Relaxed structures: In0.4375Ga0.5625As/In0.25Al0.75As on GaAs(001)

Each layer is strained to the substrate's lattice, and an alloy is one quasirandom cell.

A superlattice of the two layers (Al17As48Ga14In17), relaxed in r2SCAN:
96
Lattice="7.9917 0 0 0 7.9917 0 0 0 35.7159" pbc="T T T"
Ga 4.051 4.007 0.843
In 7.946 4.005 0.829
Ga 4.053 7.977 0.848
In 7.95 7.981 0.821
As 2.1 4.076 2.27
As 2.09 7.912 2.289
As 5.913 0.007 2.432
As 5.896 3.99 2.415
In 2.043 2.01 3.826
Ga 5.939 2.011 3.839
Ga 2.052 5.981 3.774
Ga 5.95 5.982 3.815
As 0.011 5.918 5.146
As 7.886 2.09 5.276
As 3.994 5.993 5.276
As 4.096 1.992 5.408
Ga 4.021 4.032 6.74
Ga 7.951 4.045 6.722
Ga 4.034 7.95 6.749
In 7.961 7.959 6.752
As 1.998 4.002 8.087
As 2.111 0.003 8.189
As 5.975 4.103 8.205
As 5.887 7.892 8.305
In 2.075 2.03 9.778
In 5.938 2.026 9.786
In 2.061 5.969 9.776
Ga 5.935 5.974 9.777
As 7.891 5.989 11.183
As 0.015 1.999 11.308
As 4.101 5.978 11.401
As 4.003 2.006 11.528
Ga 4.032 4.032 12.88
In 7.96 4.037 12.87
In 7.964 7.947 12.865
Ga 4.034 7.95 12.883
As 2.102 4.11 14.336
As 5.891 3.999 14.431
As 2.094 7.876 14.354
As 5.907 7.987 14.449
In 2.051 2.007 15.844
Ga 5.933 2.009 15.843
Ga 5.944 5.981 15.849
Ga 2.06 5.98 15.876
As 7.977 5.899 17.2
As 7.881 2.093 17.271
As 4.103 1.993 17.438
As 4.025 5.993 17.368
Al 4.047 4.007 18.809
Al 7.93 4.011 18.754
Al 4.057 7.976 18.813
In 7.927 7.973 18.76
As 1.977 3.995 20.086
As 2.081 0 20.184
As 6.004 4.006 20.306
As 5.907 7.987 20.401
In 2 2.023 21.771
Al 5.983 2.019 21.782
In 2.002 5.968 21.77
Al 5.985 5.977 21.772
As 4.087 2.008 23.319
As 7.894 2 23.307
As 4.101 5.982 23.296
As 7.883 5.991 23.284
Al 4.032 4.008 24.706
Al 7.943 4.008 24.707
Al 4.036 7.977 24.706
Al 7.947 7.978 24.706
As 2 4.091 26.043
As 1.995 7.896 26.062
As 5.992 0 26.188
As 5.978 3.994 26.17
In 2.013 2.008 27.595
Al 5.979 2.009 27.59
Al 2.009 5.981 27.584
Al 5.981 5.981 27.589
As 7.98 5.897 28.979
As 4.007 5.993 29.039
As 4.109 1.994 29.131
As 7.878 2.093 29.073
Al 4.037 4.013 30.499
Al 7.934 4.018 30.54
Al 4.045 7.971 30.502
In 7.928 7.967 30.551
As 2.01 3.997 31.83
As 2.114 -0.001 31.926
As 5.959 4.009 32.037
As 5.856 7.984 32.133
In 2.063 2.024 33.514
Al 5.929 2.019 33.513
In 2.067 5.968 33.514
Al 5.935 5.976 33.509
As 7.895 2.001 34.918
As 7.891 5.99 34.902
As 4.098 2.009 35.146
As 4.114 5.982 35.129
